Relaxed structures: Fm-3m Pd(100) on Pnma AlO2H(100)

10 cells of Pd(100) on 6 of AlO2H(100), with [021] along [010]; the film is strained by +0.1% and −2.4% in the plane and +1.9% along its normal. The learned potential PET-MAD placed the film on the substrate, for up to three pairs of terminations. DFT then relaxed up to 6 Å on each side of the interface, with the rest of the substrate held and the rest of the film rigid, and the same atoms of each slab alone.

The interface (Al48H48O96Pd60), relaxed in r2SCAN+rVV10:
252
Lattice="8.5021 0 0 0 8.719 0 0 0 43.2" pbc="T T F"
O 0.71 0.562 6.597
O 3.544 0.562 6.597
O 6.378 0.562 6.597
H 0.71 1.529 6.564
H 3.545 1.529 6.564
H 6.378 1.529 6.564
O 0.71 4.921 6.597
O 3.544 4.921 6.597
O 6.378 4.921 6.597
H 0.71 5.888 6.564
H 3.545 5.888 6.564
H 6.378 5.888 6.564
Al 2.126 4.172 7.602
Al 4.96 4.172 7.602
Al 7.795 4.172 7.602
Al 2.126 8.532 7.602
Al 4.96 8.532 7.602
Al 7.795 8.532 7.602
O 0.709 3.039 8.011
O 3.543 3.039 8.011
O 6.377 3.039 8.011
O 0.709 7.399 8.011
O 3.543 7.399 8.011
O 6.377 7.399 8.011
O 2.126 0.897 9.044
O 4.96 0.897 9.044
O 7.794 0.897 9.044
O 2.126 5.257 9.044
O 4.96 5.257 9.044
O 7.794 5.257 9.044
Al 0.709 1.977 9.513
Al 3.543 1.977 9.513
Al 6.377 1.977 9.513
Al 0.709 6.336 9.513
Al 3.543 6.336 9.513
Al 6.377 6.336 9.513
H 2.124 3.987 10.048
H 4.958 3.987 10.048
H 7.793 3.987 10.048
H 2.124 8.346 10.048
H 4.958 8.346 10.048
H 7.793 8.346 10.048
O 2.126 3.042 10.368
O 4.96 3.042 10.368
O 7.794 3.042 10.368
O 2.126 7.401 10.368
O 4.96 7.401 10.368
O 7.794 7.401 10.368
O 0.709 1.313 11.387
O 3.542 1.313 11.387
O 6.377 1.313 11.387
O 0.709 5.672 11.387
O 3.542 5.672 11.387
O 6.377 5.672 11.387
H 0.709 0.367 11.728
H 3.542 0.367 11.728
H 6.377 0.367 11.728
H 0.709 4.727 11.728
H 3.542 4.727 11.728
H 6.377 4.727 11.728
Al 2.126 2.384 12.223
Al 4.96 2.384 12.223
Al 7.794 2.384 12.223
Al 2.126 6.743 12.223
Al 4.96 6.743 12.223
Al 7.794 6.743 12.223
O 0.709 3.457 12.737
O 3.542 3.457 12.737
O 6.377 3.457 12.737
O 0.709 7.817 12.737
O 3.542 7.817 12.737
O 6.377 7.817 12.737
O 2.126 1.278 13.714
O 4.96 1.278 13.714
O 7.794 1.278 13.714
O 2.126 5.637 13.714
O 4.96 5.637 13.714
O 7.794 5.637 13.714
Al 0.709 0.204 14.228
Al 3.542 0.204 14.228
Al 6.377 0.204 14.228
Al 0.709 4.564 14.228
Al 3.542 4.564 14.228
Al 6.377 4.564 14.228
H 2.126 2.547 14.723
H 4.96 2.547 14.723
H 7.794 2.547 14.723
H 2.126 6.907 14.723
H 4.96 6.907 14.723
H 7.794 6.907 14.723
O 2.126 3.492 15.065
O 4.96 3.492 15.065
O 7.794 3.492 15.065
O 2.126 7.852 15.065
O 4.96 7.852 15.065
O 7.794 7.852 15.065
O 0.709 0.867 16.075
O 3.542 0.867 16.075
O 6.377 0.867 16.075
O 0.709 5.227 16.075
O 3.542 5.227 16.075
O 6.377 5.227 16.075
H 0.709 1.812 16.417
H 3.542 1.812 16.417
H 6.377 1.812 16.417
H 0.709 6.172 16.417
H 3.542 6.172 16.417
H 6.377 6.172 16.417
Al 2.126 4.155 16.912
Al 4.96 4.155 16.912
Al 7.794 4.155 16.912
Al 2.126 8.515 16.912
Al 4.96 8.515 16.912
Al 7.794 8.515 16.912
O 0.709 3.082 17.426
O 3.542 3.082 17.426
O 6.377 3.082 17.426
O 0.709 7.441 17.426
O 3.542 7.441 17.426
O 6.377 7.441 17.426
O 2.126 0.902 18.403
O 4.96 0.902 18.403
O 7.794 0.902 18.403
O 2.126 5.262 18.403
O 4.96 5.262 18.403
O 7.794 5.262 18.403
Al 0.709 1.976 18.917
Al 3.542 1.976 18.917
Al 6.377 1.976 18.917
Al 0.709 6.335 18.917
Al 3.542 6.335 18.917
Al 6.377 6.335 18.917
H 2.126 3.992 19.412
H 4.96 3.992 19.412
H 7.794 3.992 19.412
H 2.126 8.351 19.412
H 4.96 8.351 19.412
H 7.794 8.351 19.412
O 2.126 3.047 19.753
O 4.96 3.047 19.753
O 7.794 3.047 19.753
O 2.126 7.406 19.753
O 4.96 7.406 19.753
O 7.794 7.406 19.753
O 0.709 1.311 20.771
O 3.539 1.313 20.775
O 6.377 1.313 20.769
O 0.709 5.671 20.771
O 3.541 5.671 20.764
O 6.378 5.672 20.767
H 0.7 0.364 21.083
H 3.539 0.365 21.087
H 6.381 0.366 21.08
H 0.713 4.722 21.077
H 3.545 4.723 21.07
H 6.37 4.726 21.082
Al 2.128 2.369 21.635
Al 4.958 2.368 21.645
Al 7.793 2.378 21.613
Al 2.12 6.742 21.608
Al 4.959 6.745 21.605
Al 7.79 6.732 21.638
O 0.715 3.448 22.101
O 3.543 3.45 22.111
O 6.374 3.447 22.112
O 0.7 7.809 22.104
O 3.535 7.809 22.094
O 6.376 7.809 22.103
O 2.116 1.291 23.137
O 4.947 1.27 23.118
O 7.788 1.304 23.112
O 7.799 5.638 23.122
O 2.127 5.663 23.118
O 4.965 5.668 23.094
Al 6.355 0.187 23.545
Al 0.705 4.538 23.543
Al 3.552 4.553 23.538
Al 0.704 0.181 23.558
Al 3.528 0.177 23.557
Al 6.392 4.543 23.558
H 2.109 7.043 24.238
H 7.802 2.69 24.297
H 4.956 7.045 24.286
O 7.818 3.656 24.489
O 2.14 3.771 24.527
O 4.962 3.865 24.548
O 2.104 8.002 24.467
O 4.939 8.009 24.489
O 7.767 8.175 24.537
H 2.138 2.805 24.659
H 7.792 7.26 24.884
H 4.926 3.024 25.052
Pd 6.958 0.006 26.849
Pd 0.991 0.893 26.846
Pd 3.533 1.721 26.844
Pd 0.084 3.462 26.81
Pd 2.677 4.36 26.804
Pd 5.248 5.229 26.822
Pd 1.798 6.962 26.815
Pd 4.376 7.86 26.778
Pd 6.072 2.545 26.927
Pd 7.777 6.063 26.869
Pd 5.235 0.825 28.837
Pd 1.812 2.608 28.809
Pd 4.356 3.479 28.82
Pd 6.925 4.332 28.842
Pd 0.986 5.21 28.813
Pd 3.522 6.087 28.789
Pd 6.065 6.944 28.811
Pd 0.134 7.816 28.828
Pd 2.689 8.688 28.807
Pd 7.793 1.711 28.856
Pd 0.984 0.84 30.802
Pd 3.522 1.716 30.791
Pd 6.072 2.585 30.802
Pd 0.129 3.46 30.806
Pd 2.675 4.336 30.8
Pd 5.218 5.211 30.802
Pd 7.777 6.071 30.802
Pd 1.83 6.94 30.802
Pd 4.372 7.814 30.8
Pd 6.928 8.681 30.807
Pd 5.225 0.84 32.775
Pd 7.776 1.712 32.775
Pd 1.824 2.584 32.775
Pd 4.375 3.456 32.775
Pd 6.926 4.328 32.775
Pd 0.974 5.2 32.775
Pd 3.525 6.072 32.775
Pd 6.075 6.943 32.775
Pd 0.124 7.815 32.775
Pd 2.674 8.687 32.775
Pd 0.969 0.834 34.747
Pd 3.52 1.706 34.747
Pd 6.07 2.578 34.747
Pd 0.119 3.45 34.747
Pd 2.67 4.322 34.747
Pd 5.22 5.194 34.747
Pd 7.771 6.066 34.747
Pd 1.819 6.937 34.747
Pd 4.37 7.809 34.747
Pd 6.921 8.681 34.747
Pd 5.219 0.835 36.708
Pd 7.77 1.707 36.708
Pd 1.818 2.579 36.708
Pd 4.369 3.451 36.708
Pd 6.919 4.322 36.708
Pd 0.968 5.194 36.708
Pd 3.518 6.066 36.708
Pd 6.069 6.938 36.708
Pd 0.118 7.81 36.708
Pd 2.668 8.682 36.708

The strained slab of Fm-3m Pd(100) alone (Pd60), relaxed in r2SCAN+rVV10:
60
Lattice="8.5021 0 0 0 8.719 0 0 0 23.04" pbc="T T F"
Pd 0.949 0.801 6.607
Pd 3.502 1.669 6.607
Pd 6.054 2.544 6.605
Pd 0.101 3.419 6.608
Pd 2.651 4.283 6.607
Pd 5.201 5.157 6.605
Pd 7.748 6.034 6.605
Pd 1.797 6.902 6.609
Pd 4.348 7.773 6.607
Pd 6.899 8.647 6.606
Pd 5.2 0.799 8.565
Pd 7.752 1.671 8.565
Pd 1.801 2.541 8.566
Pd 4.353 3.412 8.563
Pd 6.902 4.287 8.565
Pd 0.951 5.159 8.564
Pd 3.502 6.028 8.563
Pd 6.051 6.901 8.563
Pd 0.098 7.775 8.565
Pd 2.65 8.644 8.565
Pd 0.95 0.797 10.536
Pd 3.501 1.669 10.536
Pd 6.052 2.542 10.536
Pd 0.101 3.415 10.534
Pd 2.653 4.285 10.535
Pd 5.202 5.156 10.535
Pd 7.753 6.031 10.536
Pd 1.802 6.901 10.535
Pd 4.352 7.773 10.535
Pd 6.901 8.645 10.534
Pd 5.203 0.797 12.502
Pd 7.753 1.668 12.502
Pd 1.802 2.54 12.502
Pd 4.352 3.412 12.502
Pd 6.903 4.284 12.502
Pd 0.952 5.156 12.502
Pd 3.502 6.028 12.502
Pd 6.053 6.9 12.502
Pd 0.101 7.772 12.502
Pd 2.652 8.644 12.502
Pd 0.947 0.79 14.474
Pd 3.497 1.662 14.474
Pd 6.048 2.534 14.474
Pd 0.096 3.406 14.474
Pd 2.647 4.278 14.474
Pd 5.198 5.15 14.474
Pd 7.748 6.022 14.474
Pd 1.797 6.894 14.474
Pd 4.348 7.766 14.474
Pd 6.898 8.638 14.474
Pd 5.196 0.791 16.435
Pd 7.747 1.663 16.435
Pd 1.796 2.535 16.435
Pd 4.346 3.407 16.435
Pd 6.897 4.279 16.435
Pd 0.945 5.151 16.435
Pd 3.496 6.023 16.435
Pd 6.047 6.895 16.435
Pd 0.095 7.766 16.435
Pd 2.646 8.638 16.435
